Relaxed structures from a DFT study of interstitial H in a stack of amorphous Al2O3 between TiN(001) electrodes

They can include metastable forms and reference structures, such as a clean host or a free molecule. Learned potentials proposed many of the starting structures, and made any amorphous part.

A periodic cell (Al68HN65O102Ti65), relaxed in r2SCAN:
301
Lattice="10.79 0 0 0 10.79 0 0.0712 -0.8978 25.9764" pbc="T T T"
N 8.288 2.713 0.036
Ti 10.272 3.109 0.03
Ti 7.808 4.772 0.004
Ti 1.196 5.696 0.041
N 0.827 7.7 0.025
N 9.114 9.347 0.049
N 6.67 0.219 0.052
Ti 8.688 0.62 0.074
Ti 2.063 1.432 0.091
Ti 5.494 6.501 0.071
N 7.473 6.909 0.091
Ti 9.501 7.315 0.063
Ti 2.9 8.154 0.101
Ti 7.111 8.978 0.145
Ti 0.345 9.697 0.128
Ti 4.632 10.62 0.098
Ti 3.331 6.049 2.022
Ti 10.792 1.084 2.118
N 2.077 1.49 2.111
Ti 4.15 1.911 2.069
N 6.229 2.321 2.094
Ti 8.306 2.734 2.143
N 10.375 3.149 2.094
Ti 1.659 3.563 2.052
N 3.739 3.98 2.054
Ti 5.815 4.394 2.107
N 7.885 4.803 2.122
Ti 9.955 5.21 2.095
N 1.25 5.634 2.079
N 5.405 6.468 2.122
Ti 0.849 7.7 2.131
N 2.91 8.127 2.13
Ti 4.984 8.549 2.105
N 7.061 8.961 2.144
Ti 2.495 10.201 2.09
N 4.572 10.626 2.121
Ti 6.651 0.258 2.157
N 8.726 0.657 2.157
Ti 7.469 6.873 2.163
N 9.551 7.291 2.152
Ti 9.143 9.361 2.183
N 0.425 9.782 2.161
N 10.799 1.086 4.232
Ti 2.086 1.498 4.199
N 4.165 1.92 4.211
Ti 6.241 2.335 4.242
N 8.314 2.742 4.239
Ti 10.386 3.165 4.214
N 1.672 3.576 4.205
Ti 3.746 3.991 4.207
N 5.82 4.403 4.219
Ti 7.893 4.814 4.248
N 9.972 5.23 4.218
Ti 1.265 5.652 4.216
N 3.328 6.06 4.209
Ti 5.39 6.471 4.221
Ti 2.915 8.136 4.219
N 4.994 8.553 4.21
Ti 0.432 9.794 4.247
N 2.502 10.214 4.212
Ti 4.567 10.636 4.216
N 6.657 0.256 4.261
Ti 8.736 0.674 4.272
N 7.484 6.893 4.262
Ti 9.564 7.297 4.274
N 0.837 7.718 4.26
Ti 7.07 8.968 4.274
N 9.14 9.384 4.29
N 4.578 -0.149 6.313
N 2.093 1.514 6.294
Ti 4.165 1.939 6.341
N 6.247 2.335 6.32
N 3.751 3.996 6.311
Ti 5.801 4.406 6.332
N 7.905 4.831 6.343
Ti 10.009 5.254 6.338
N 1.266 5.66 6.333
N 5.405 6.486 6.319
N 2.918 8.146 6.319
Ti 4.998 8.561 6.324
Ti 2.502 10.228 6.339
Ti 6.663 0.243 6.365
N 8.738 0.682 6.382
Ti 0.019 1.104 6.353
Ti 8.323 2.748 6.354
N 10.399 3.178 6.356
Ti 1.693 3.607 6.351
Ti 3.33 6.051 6.387
Ti 7.484 6.922 6.375
N 9.559 7.317 6.375
Ti 0.838 7.716 6.388
N 7.07 8.977 6.353
Ti 9.144 9.396 6.393
N 0.43 9.805 6.356
Ti 4.518 -0.204 8.339
Ti 2.043 1.423 8.317
Ti 6.316 2.398 8.339
Ti 5.416 6.486 8.337
Ti 2.946 8.257 8.346
Ti 8.83 0.751 8.419
Ti 10.319 3.221 8.425
Ti 3.859 4.001 8.361
Ti 7.917 4.799 8.362
Ti 1.22 5.708 8.38
Ti 9.574 7.276 8.389
N 4.991 8.57 8.444
Ti 6.996 8.979 8.373
Ti 0.474 9.832 8.383
N 0.029 1.111 8.522
N 4.183 1.911 8.511
N 8.335 2.769 8.539
N 1.693 3.614 8.516
N 5.858 4.414 8.498
N 9.976 5.276 8.45
N 2.496 10.237 8.495
N 6.674 0.253 8.593
N 3.365 6.096 8.612
N 7.48 6.92 8.646
N 0.826 7.757 8.691
N 9.157 9.397 8.651
O 2.208 1.609 10.443
Al 1.691 3.418 10.374
O 4.653 -0.009 10.518
Al 6.645 0.35 10.486
Al 4.153 1.857 10.469
O 6.142 2.178 10.503
O 3.691 3.745 10.469
Al 3.441 6.405 10.456
Al 7.206 6.907 10.527
O 10.677 3.619 10.597
O 2.872 8.174 10.64
O 7.243 8.892 10.611
Al 9.16 9.381 10.633
O 8.591 0.402 10.732
O 7.882 5.094 10.663
O 1.523 5.999 10.694
O 5.364 6.597 10.668
Al 0.843 7.812 10.726
O 0.317 9.671 10.712
O 9.654 7.549 10.936
Al 1.236 0.325 11.225
Al 6.881 3.648 11.168
Al 3.781 9.496 11.427
Al 9.396 4.421 11.457
O 8.379 2.977 11.933
O 1.947 3.68 12.121
O 0.125 1.326 12.167
Al 9.097 1.346 12.174
O 3.535 5.829 12.229
O 2.517 -0.305 12.307
O 6.568 0.046 12.275
O 4.327 2.082 12.307
Al 3.832 3.874 12.303
O 5.799 4.461 12.389
O 7.212 7.136 12.44
Al 6.889 9.069 12.439
Al 1.679 5.75 12.478
Al 5.283 6.626 12.516
O 4.985 8.631 12.482
O 0.975 7.488 12.702
O 8.795 9.194 12.662
Al 9.144 7.284 12.803
O 9.764 5.516 12.855
Al 0.902 2.617 13.141
Al 5.509 1.086 13.202
O 8.958 0.714 13.875
Al 5.864 3.721 14.029
O 1.405 4.898 13.978
Al 2.804 0.171 14.089
O 6.496 2.17 14.094
O 10.166 3.056 14.065
O 4.577 -0.018 14.199
O 2.115 1.976 14.203
O 4.105 3.998 14.192
O 4.938 6.948 14.276
Al 1.23 8.26 14.299
Al 4.596 8.8 14.424
O 2.808 8.982 14.373
Al 9.177 9.748 14.434
O 6.637 9.097 14.476
Al 10.568 4.736 14.55
O 9.173 7.862 14.642
H 7.045 8.243 14.717
O 0.258 9.797 14.8
Al 9.207 1.923 15.131
Al 2.564 3.749 15.261
O 6.364 4.819 15.281
Al 4.71 5.672 15.465
O 0.795 7.045 15.505
O 9.345 5.416 15.596
O 2.584 0.32 15.939
O 3.04 5.398 15.902
O 8.329 -0.459 16.085
O 0.855 3.965 16.063
Al 0.851 0.018 16.153
Al 7.886 4.716 16.239
Al 9.898 7.053 16.17
O 10.51 1.418 16.328
O 8.123 2.879 16.256
O 4.867 9.01 16.291
Al 6.44 9.995 16.3
O 5.811 0.912 16.621
Al 3.992 1.155 16.712
O 3.449 2.867 16.757
Al 1.736 6.005 16.896
O 5.03 6.353 17.084
Al 0.325 2.851 17.283
O 9.839 8.463 17.317
Al 6.823 2.185 17.367
Al 4.154 7.854 17.473
O 7.666 5.736 17.593
O 2.402 7.653 17.558
O 0.162 6.41 17.76
Al 8.74 9.742 17.784
O 1.017 10.09 17.781
O 7.001 9.359 17.904
O 5.997 3.589 18.029
Al 6.08 5.395 18.145
Al 0.743 8.257 18.106
O 1.505 2.09 18.348
O 1.896 4.805 18.311
O 3.792 0.607 18.355
O 10.031 3.701 18.402
Al 2.857 3.349 18.515
Al 2.043 0.44 18.66
O 7.891 1.417 18.664
Al 0.204 5.181 19.124
O 4.753 7.947 19.132
Al 8.887 2.758 19.365
Al 6.243 8.8 19.4
O 9.254 9.897 19.518
O 5.406 5.411 19.775
O 0.472 8.247 19.868
O 5.732 1.84 20.029
O 9.618 6.11 20.031
O 3.724 3.19 20.054
Al 5.705 3.611 20.146
O 7.715 3.812 20.124
O 5.691 -0.548 20.18
Al 4.286 0.714 20.192
Al 6.961 0.68 20.158
O 7.525 7.94 20.189
Al 9.422 7.95 20.239
O 2.448 0.209 20.275
O 9.979 1.889 20.449
Al 4.471 6.749 20.505
O 0.864 4.412 20.649
O 2.749 6.685 20.67
Al 9.631 0.181 20.937
Al 8.612 5.057 21.036
Al 1.704 7.991 21.152
Al 0.154 2.997 21.55
O 7.947 0.298 21.556
O 5.335 7.522 21.843
O 0.155 0 22.029
Al 2.007 0.347 21.976
O 3.979 1.076 21.975
O 1.725 2.284 22.048
Al 3.739 3.05 22.015
O 5.54 3.655 21.967
Al 1.601 5.357 21.976
Al 7.265 7.643 21.974
O 9.155 8.157 21.998
O 9.606 4.047 22.082
O 7.453 5.86 22.05
O 2.364 9.286 22.097
O 0.815 6.913 22.25
O 3.209 4.802 22.438
Al 6.575 4.63 23.064
Al 10.337 7.65 23.233
Al 7.388 -0.232 23.278
O 6.811 8.792 23.319
O 0.928 4.386 23.553
Al 5.043 8.143 23.57
Al 4.417 0.867 23.784
O 6.204 0.952 23.826
O 3.557 2.623 23.842
Al 10.714 0.111 23.888
O 1.977 0.334 23.859
O 10.673 2.002 23.906
Al 1.621 2.624 23.92
Al 9.755 4.482 23.853
Al 3.715 5.609 23.915
O 5.468 5.684 23.937
O 3.305 7.38 23.856
Al 2.447 9.185 23.906
O 4.285 9.763 23.899
O 8.952 -0.239 24.014
O 7.942 4.033 24.003
O 9.632 6.279 24.015
O 0.496 8.965 24.008
N 3.373 5.16 25.714
N 4.23 0.969 25.838
N 10.011 4.291 25.834
N 5.128 7.7 25.823
N 10.853 0.144 25.934
N 1.721 2.649 25.862
N 5.878 3.487 25.939
N 2.536 9.268 25.899
Ti 6.37 1.403 25.967
Ti 3.895 3.054 25.963

A periodic cell (Al68HN65O102Ti65), relaxed in r2SCAN:
301
Lattice="10.79 0 0 0 10.79 0 0.0712 -0.8978 25.9764" pbc="T T T"
N 6.651 0.183 0.046
N 8.271 2.688 0.035
Ti 10.254 3.069 0.03
N 0.814 7.673 0.033
Ti 8.671 0.582 0.063
Ti 2.051 1.403 0.093
Ti 5.47 6.49 0.073
N 7.456 6.887 0.091
Ti 9.484 7.301 0.052
Ti 2.897 8.132 0.109
N 9.094 9.32 0.057
Ti 0.329 9.672 0.118
Ti 4.623 10.574 0.095
Ti 7.08 8.945 0.163
Ti 3.312 6.019 2.024
N 8.711 0.63 2.149
Ti 10.776 1.053 2.116
N 2.063 1.465 2.109
Ti 4.139 1.888 2.065
N 6.215 2.295 2.087
Ti 8.288 2.709 2.142
N 10.362 3.122 2.094
Ti 1.649 3.541 2.058
N 3.727 3.954 2.05
Ti 5.804 4.367 2.109
N 7.873 4.778 2.113
Ti 9.941 5.188 2.1
N 1.235 5.607 2.066
N 5.39 6.444 2.124
N 9.536 7.266 2.145
Ti 0.832 7.668 2.136
N 2.897 8.099 2.13
Ti 4.971 8.523 2.132
Ti 2.477 10.174 2.096
N 4.558 10.6 2.121
Ti 6.637 0.235 2.158
Ti 7.458 6.844 2.165
N 7.048 8.935 2.152
Ti 9.134 9.336 2.187
N 0.412 9.753 2.153
N 10.788 1.062 4.228
Ti 2.073 1.477 4.198
N 4.153 1.896 4.207
Ti 6.23 2.307 4.235
N 8.303 2.72 4.231
Ti 10.375 3.14 4.209
N 1.66 3.553 4.202
Ti 3.734 3.969 4.2
N 5.809 4.381 4.208
Ti 7.883 4.792 4.247
N 9.961 5.207 4.214
Ti 1.255 5.626 4.227
N 3.317 6.038 4.207
Ti 5.381 6.452 4.223
Ti 2.907 8.11 4.222
N 4.981 8.531 4.225
Ti 0.422 9.771 4.245
N 2.49 10.19 4.214
Ti 4.554 10.615 4.221
N 6.644 0.234 4.258
Ti 8.725 0.651 4.265
N 7.472 6.87 4.26
Ti 9.549 7.274 4.271
N 0.828 7.694 4.256
Ti 7.055 8.947 4.276
N 9.129 9.36 4.286
N 4.567 -0.169 6.319
Ti 10.801 1.081 6.345
N 2.083 1.491 6.304
Ti 4.154 1.921 6.337
N 6.236 2.318 6.315
Ti 8.315 2.73 6.336
Ti 1.676 3.578 6.337
N 3.74 3.978 6.293
Ti 5.795 4.388 6.307
N 7.899 4.811 6.339
Ti 9.998 5.234 6.324
N 1.259 5.641 6.338
N 5.4 6.467 6.327
N 2.91 8.124 6.343
Ti 4.98 8.539 6.325
N 0.422 9.787 6.348
Ti 2.491 10.206 6.335
Ti 6.649 0.229 6.361
N 8.726 0.662 6.374
N 10.39 3.158 6.356
Ti 3.327 6.033 6.377
Ti 7.483 6.9 6.373
N 9.557 7.297 6.376
Ti 0.837 7.704 6.375
N 7.06 8.958 6.356
Ti 9.139 9.376 6.383
Ti 2.022 1.449 8.34
Ti 6.308 2.398 8.336
Ti 3.821 3.973 8.33
Ti 4.499 -0.213 8.352
Ti 8.815 0.743 8.415
Ti 10.322 3.2 8.447
N 5.842 4.395 8.436
Ti 7.917 4.775 8.366
N 9.977 5.257 8.421
Ti 1.23 5.667 8.371
Ti 5.424 6.472 8.361
Ti 9.572 7.251 8.4
Ti 2.968 8.202 8.415
Ti 6.98 8.964 8.383
Ti 0.473 9.818 8.379
N 10.808 1.093 8.505
N 4.169 1.92 8.517
N 8.326 2.753 8.509
N 1.671 3.597 8.511
N 4.99 8.554 8.451
N 2.486 10.227 8.476
N 6.65 0.255 8.552
N 3.376 6.052 8.584
N 7.494 6.895 8.613
N 0.834 7.714 8.643
N 9.148 9.381 8.584
O 3.557 3.924 10.441
O 4.67 -0.021 10.472
Al 6.59 0.356 10.454
O 2.22 1.645 10.454
Al 4.151 1.926 10.475
O 6.11 2.248 10.494
Al 1.672 3.533 10.472
O 10.645 3.595 10.528
Al 3.574 5.868 10.49
Al 7.287 6.865 10.523
O 2.81 8.184 10.539
O 7.225 8.884 10.529
O 8.532 0.405 10.595
O 7.917 5.031 10.622
O 5.465 6.429 10.592
Al 0.933 7.835 10.647
Al 9.137 9.376 10.578
O 0.304 9.657 10.584
O 1.603 5.848 10.74
O 9.664 7.527 10.782
Al 1.257 0.273 11.166
Al 6.869 3.669 11.307
Al 3.797 9.419 11.36
Al 9.419 4.387 11.48
O 10.785 1.182 12.022
O 8.386 2.946 11.956
Al 8.978 1.264 12.101
O 6.627 0.082 12.23
O 2.502 10.343 12.205
O 4.344 1.926 12.286
O 1.742 3.483 12.29
O 3.621 6.109 12.277
O 7.348 7.146 12.366
O 5.062 8.618 12.405
Al 6.911 9.04 12.411
O 5.976 4.603 12.532
Al 1.879 6.037 12.544
Al 5.409 6.432 12.481
O 8.813 9.239 12.494
O 0.84 7.587 12.613
Al 9.392 7.344 12.678
O 9.874 5.509 12.81
Al 3.176 2.867 13.121
Al 0.686 2.305 13.153
Al 5.521 0.961 13.275
O 8.948 0.738 13.804
O 2.131 1.622 13.87
Al 2.666 -0.171 14.082
O 4.512 -0.209 14.117
Al 5.807 3.836 14.116
O 1.647 5.245 14.053
O 6.297 2.207 14.155
O 10.26 3.038 14.166
O 5.33 6.96 14.221
O 2.809 8.711 14.24
O 4.006 3.821 14.342
Al 1.066 8.333 14.296
Al 4.56 8.642 14.261
Al 8.77 9.787 14.345
Al 10.79 4.75 14.485
O 9.621 8.107 14.46
O 6.974 9.469 14.494
O 0.799 10.101 14.661
O 6.785 4.832 15.193
Al 9.278 1.636 15.302
O 9.561 5.451 15.54
Al 2.869 4.433 15.577
Al 6.377 6.545 15.551
O 0.823 7.234 15.647
H 7.772 7.305 15.839
O 2.762 0.475 15.995
O 8.78 -0.053 16.093
O 1.098 4.167 16.052
Al 9.861 7.167 16.113
O 4.866 8.75 16.107
Al 6.218 9.933 16.101
Al 1.032 0.168 16.165
Al 8.232 4.541 16.21
O 10.792 1.6 16.314
O 8.222 2.74 16.273
O 3.237 6.001 16.264
O 5.777 0.89 16.56
Al 4.033 1.419 16.775
O 3.522 3.162 16.902
Al 1.66 6.257 17.012
O 5.544 6.371 17.074
Al 4.072 7.46 17.206
Al 6.873 2.094 17.305
Al 0.531 3.016 17.255
O 9.816 8.574 17.29
O 7.913 5.324 17.685
O 2.35 7.815 17.742
O 7.043 9.448 17.654
Al 8.781 9.93 17.703
O 1.028 -0.547 17.793
O 0.07 6.511 17.816
O 6.022 3.411 18.087
Al 6.27 5.188 18.135
Al 0.704 8.431 18.094
O 10.09 3.719 18.346
O 3.851 0.831 18.415
O 1.587 2.224 18.432
O 1.864 4.92 18.352
Al 2.887 3.499 18.628
Al 2.108 0.554 18.661
O 7.904 1.383 18.652
O 4.749 7.871 18.918
Al 0.126 5.24 19.082
Al 6.235 8.774 19.109
Al 8.9 2.778 19.282
O 9.203 9.962 19.485
O 5.453 5.352 19.71
O 0.422 8.347 19.864
O 5.717 -0.604 20.014
O 7.499 7.96 20.043
Al 6.994 0.62 20.118
O 3.759 3.274 20.147
O 9.604 6.119 20.064
Al 4.33 0.681 20.204
O 5.771 1.796 20.205
Al 5.736 3.565 20.197
O 7.76 3.78 20.171
Al 9.385 7.98 20.159
O 2.476 0.175 20.264
Al 4.529 6.763 20.309
O 10 1.922 20.396
O 0.898 4.455 20.591
O 2.786 6.734 20.609
Al 9.645 0.216 20.901
Al 8.639 5.042 21.075
Al 1.7 8.086 21.072
Al 0.196 3.04 21.444
O 7.965 0.297 21.547
Al 1.813 5.539 21.632
O 5.313 7.511 21.704
Al 7.242 7.664 21.843
O 9.124 8.141 21.934
O 0.157 0.01 22.012
Al 2.019 0.364 21.967
O 3.947 1.058 21.994
Al 3.753 3.068 22.047
O 5.542 3.683 22.019
O 7.45 5.881 22.032
O 1.695 2.311 22.071
O 9.701 4.066 22.108
O 2.388 9.296 22.095
O 0.859 6.929 22.159
O 3.157 4.803 22.453
Al 6.584 4.67 23.078
Al 10.342 7.617 23.146
Al 7.388 -0.227 23.233
O 6.748 8.822 23.184
Al 4.987 8.209 23.342
Al 4.409 0.864 23.791
O 6.198 0.936 23.83
O 3.335 7.396 23.828
Al 10.7 0.086 23.872
O 1.953 0.314 23.864
Al 1.587 2.622 23.949
O 3.542 2.617 23.858
O 0.934 4.35 23.855
Al 9.817 4.47 23.88
Al 3.693 5.618 23.913
O 5.451 5.7 23.944
Al 2.422 9.18 23.905
O 4.269 9.764 23.891
O 8.935 -0.276 24.013
O 10.654 1.956 23.973
O 7.966 4.051 23.995
O 9.667 6.275 24.007
O 0.48 8.928 23.983
N 3.365 5.146 25.716
N 4.218 0.943 25.84
N 10.836 0.102 25.945
N 1.719 2.597 25.905
N 5.866 3.462 25.936
N 9.972 4.272 25.888
Ti 1.246 4.769 25.95
N 5.096 7.656 25.946
N 2.523 9.239 25.896
Ti 6.358 1.37 25.956
Ti 3.88 3.036 25.96
Ti 7.868 3.856 25.962

A periodic cell (Al68HN65O102Ti65), relaxed in r2SCAN:
301
Lattice="10.79 0 0 0 10.79 0 0.0712 -0.8978 25.9764" pbc="T T T"
N 6.651 0.183 0.047
N 8.271 2.688 0.035
Ti 10.254 3.069 0.03
N 0.814 7.673 0.034
Ti 8.671 0.582 0.063
Ti 2.051 1.404 0.093
Ti 5.469 6.491 0.072
N 7.456 6.887 0.091
Ti 9.484 7.301 0.052
Ti 2.897 8.133 0.109
N 9.094 9.32 0.057
Ti 0.329 9.672 0.118
Ti 4.623 10.574 0.096
Ti 7.079 8.945 0.164
Ti 3.312 6.02 2.024
N 8.711 0.631 2.15
Ti 10.776 1.052 2.117
N 2.063 1.465 2.109
Ti 4.139 1.888 2.065
N 6.216 2.295 2.087
Ti 8.288 2.709 2.142
N 10.362 3.122 2.094
Ti 1.649 3.542 2.059
N 3.727 3.954 2.05
Ti 5.804 4.368 2.109
N 7.873 4.778 2.113
Ti 9.941 5.189 2.1
N 1.235 5.607 2.067
N 5.39 6.444 2.125
N 9.536 7.266 2.145
Ti 0.832 7.669 2.136
N 2.897 8.1 2.131
Ti 4.971 8.523 2.133
Ti 2.477 10.174 2.096
N 4.557 10.6 2.121
Ti 6.637 0.235 2.158
Ti 7.458 6.845 2.165
N 7.048 8.936 2.153
Ti 9.134 9.336 2.188
N 0.412 9.754 2.154
N 10.788 1.063 4.229
Ti 2.073 1.478 4.198
N 4.153 1.896 4.207
Ti 6.23 2.307 4.236
N 8.303 2.721 4.231
Ti 10.375 3.141 4.21
N 1.66 3.554 4.202
Ti 3.734 3.969 4.2
N 5.81 4.381 4.208
Ti 7.883 4.793 4.247
N 9.961 5.208 4.215
Ti 1.255 5.626 4.228
N 3.318 6.039 4.207
Ti 5.381 6.453 4.224
Ti 2.907 8.11 4.224
N 4.981 8.531 4.226
Ti 0.422 9.772 4.247
N 2.49 10.191 4.215
Ti 4.554 10.615 4.222
N 6.644 0.234 4.259
Ti 8.725 0.652 4.266
N 7.473 6.87 4.261
Ti 9.549 7.275 4.272
N 0.828 7.695 4.258
Ti 7.055 8.947 4.277
N 9.129 9.361 4.287
N 4.567 -0.168 6.321
Ti 10.801 1.082 6.346
N 2.083 1.492 6.307
Ti 4.154 1.922 6.338
N 6.237 2.319 6.315
Ti 8.315 2.731 6.337
Ti 1.677 3.578 6.339
N 3.741 3.979 6.291
Ti 5.796 4.388 6.306
N 7.9 4.812 6.34
Ti 9.999 5.235 6.326
N 1.26 5.642 6.339
N 5.401 6.467 6.327
N 2.91 8.124 6.345
Ti 4.98 8.54 6.327
N 0.422 9.788 6.349
Ti 2.49 10.208 6.337
Ti 6.649 0.23 6.362
N 8.727 0.663 6.375
N 10.391 3.158 6.358
Ti 3.327 6.034 6.378
Ti 7.485 6.901 6.374
N 9.558 7.298 6.378
Ti 0.837 7.705 6.377
N 7.061 8.958 6.358
Ti 9.139 9.377 6.385
Ti 2.021 1.453 8.346
Ti 6.308 2.398 8.336
Ti 3.822 3.973 8.328
Ti 4.498 -0.212 8.354
Ti 8.814 0.744 8.417
N 5.843 4.396 8.435
Ti 7.918 4.775 8.366
N 9.978 5.259 8.422
Ti 1.233 5.669 8.373
Ti 5.426 6.473 8.359
Ti 9.574 7.252 8.402
Ti 2.967 8.2 8.419
Ti 6.98 8.966 8.384
Ti 0.473 9.82 8.381
N 10.808 1.094 8.506
N 4.17 1.92 8.515
N 8.326 2.754 8.51
Ti 10.323 3.201 8.451
N 1.672 3.602 8.513
N 4.99 8.554 8.453
N 2.486 10.229 8.478
N 6.649 0.257 8.553
N 3.38 6.052 8.586
N 7.495 6.896 8.612
N 9.148 9.383 8.586
N 0.835 7.714 8.653
O 3.573 3.915 10.441
O 4.668 -0.02 10.473
Al 6.585 0.364 10.454
O 2.221 1.651 10.454
Al 4.146 1.937 10.476
O 6.108 2.252 10.493
Al 1.671 3.571 10.48
O 10.641 3.595 10.531
Al 3.588 5.854 10.491
Al 7.286 6.866 10.521
O 2.805 8.182 10.543
O 7.225 8.879 10.531
O 8.53 0.408 10.595
O 7.917 5.032 10.622
O 5.469 6.426 10.594
Al 9.134 9.379 10.581
O 0.303 9.667 10.588
O 1.622 5.795 10.737
Al 0.928 7.856 10.657
O 9.668 7.532 10.789
Al 1.259 0.282 11.169
Al 6.867 3.671 11.308
Al 3.795 9.418 11.361
Al 9.416 4.387 11.484
O 10.784 1.184 12.025
O 8.383 2.946 11.958
Al 8.977 1.265 12.103
O 6.625 0.086 12.229
O 2.502 10.344 12.207
O 4.346 1.926 12.289
O 1.746 3.479 12.296
O 3.629 6.105 12.277
O 7.353 7.145 12.368
O 5.064 8.617 12.404
Al 6.908 9.045 12.411
O 5.98 4.604 12.536
Al 1.888 6.029 12.54
Al 5.413 6.431 12.484
O 8.807 9.243 12.494
O 0.863 7.582 12.602
Al 9.363 7.339 12.681
O 9.868 5.512 12.811
Al 3.178 2.862 13.128
Al 0.686 2.306 13.156
Al 5.522 0.962 13.278
O 8.947 0.737 13.805
O 2.13 1.619 13.874
Al 2.667 -0.173 14.084
O 4.514 -0.208 14.119
Al 5.809 3.836 14.121
O 1.645 5.247 14.053
O 6.298 2.208 14.16
O 10.258 3.039 14.166
O 5.337 6.962 14.222
O 2.817 8.71 14.241
O 4.007 3.82 14.345
Al 1.078 8.327 14.289
Al 4.568 8.645 14.263
Al 8.768 9.787 14.344
Al 10.79 4.751 14.485
O 9.613 8.101 14.454
O 6.969 9.467 14.492
O 0.801 10.093 14.66
O 6.786 4.833 15.197
Al 9.276 1.635 15.303
O 9.562 5.451 15.543
Al 2.871 4.43 15.582
Al 6.378 6.546 15.556
O 0.822 7.234 15.643
H 7.775 7.304 15.84
O 2.761 0.472 15.998
O 8.774 -0.055 16.092
O 1.099 4.163 16.05
Al 9.861 7.168 16.11
O 4.869 8.749 16.109
Al 6.221 9.933 16.104
Al 1.032 0.163 16.163
Al 8.233 4.54 16.214
O 10.791 1.596 16.312
O 8.222 2.739 16.276
O 3.237 6.001 16.263
O 5.777 0.889 16.562
Al 4.033 1.417 16.776
O 3.523 3.161 16.903
Al 1.66 6.258 17.011
O 5.543 6.37 17.076
Al 4.072 7.46 17.207
Al 6.873 2.093 17.306
Al 0.53 3.012 17.253
O 9.817 8.575 17.285
O 7.913 5.323 17.688
O 2.349 7.815 17.739
O 7.044 9.447 17.656
Al 8.781 9.928 17.702
O 1.027 -0.547 17.794
O 0.07 6.512 17.814
O 6.022 3.41 18.089
Al 6.27 5.187 18.137
Al 0.703 8.431 18.093
O 10.09 3.718 18.343
O 1.864 4.921 18.35
O 3.851 0.83 18.416
O 1.586 2.224 18.431
Al 2.885 3.498 18.629
Al 2.108 0.553 18.66
O 7.904 1.381 18.652
O 4.749 7.871 18.918
Al 0.125 5.24 19.079
Al 6.235 8.772 19.11
Al 8.9 2.777 19.279
O 9.205 9.959 19.484
O 5.453 5.351 19.712
O 0.422 8.345 19.862
O 5.716 -0.605 20.015
O 7.499 7.958 20.042
Al 6.993 0.619 20.117
O 3.758 3.274 20.147
O 9.604 6.118 20.061
Al 4.329 0.68 20.203
O 5.771 1.795 20.205
Al 5.735 3.564 20.197
O 7.761 3.779 20.17
Al 9.385 7.979 20.158
O 2.474 0.174 20.264
Al 4.529 6.762 20.308
O 10.001 1.921 20.393
O 0.897 4.454 20.588
O 2.785 6.734 20.607
Al 9.645 0.215 20.898
Al 8.64 5.041 21.074
Al 1.7 8.086 21.071
Al 0.196 3.039 21.441
O 7.965 0.296 21.545
Al 1.812 5.539 21.629
O 5.313 7.511 21.702
Al 7.242 7.664 21.841
O 9.124 8.14 21.933
O 0.156 0.01 22.011
Al 2.018 0.363 21.966
O 3.946 1.058 21.993
Al 3.752 3.068 22.046
O 5.542 3.683 22.019
O 7.45 5.881 22.031
O 1.694 2.311 22.07
O 9.702 4.066 22.107
O 2.387 9.295 22.094
O 0.859 6.929 22.157
O 3.155 4.803 22.452
Al 6.584 4.67 23.077
Al 10.342 7.616 23.144
Al 7.388 -0.226 23.231
O 6.748 8.822 23.183
Al 4.986 8.211 23.338
Al 4.409 0.864 23.79
O 6.198 0.936 23.83
O 3.335 7.397 23.827
Al 10.699 0.086 23.871
O 1.952 0.313 23.863
Al 1.586 2.622 23.949
O 3.542 2.616 23.858
O 0.934 4.35 23.857
Al 9.817 4.47 23.879
Al 3.693 5.618 23.911
O 5.451 5.7 23.944
Al 2.421 9.18 23.904
O 4.268 9.765 23.89
O 8.935 -0.276 24.012
O 10.654 1.955 23.974
O 7.966 4.051 23.995
O 9.667 6.275 24.006
O 0.48 8.928 23.982
N 3.364 5.146 25.716
N 4.218 0.943 25.84
N 10.836 0.102 25.946
N 1.719 2.597 25.905
N 5.866 3.462 25.936
N 9.972 4.272 25.889
Ti 1.246 4.769 25.949
N 5.096 7.656 25.949
N 2.523 9.239 25.896
Ti 6.358 1.37 25.956
Ti 3.88 3.037 25.959
Ti 7.868 3.856 25.962
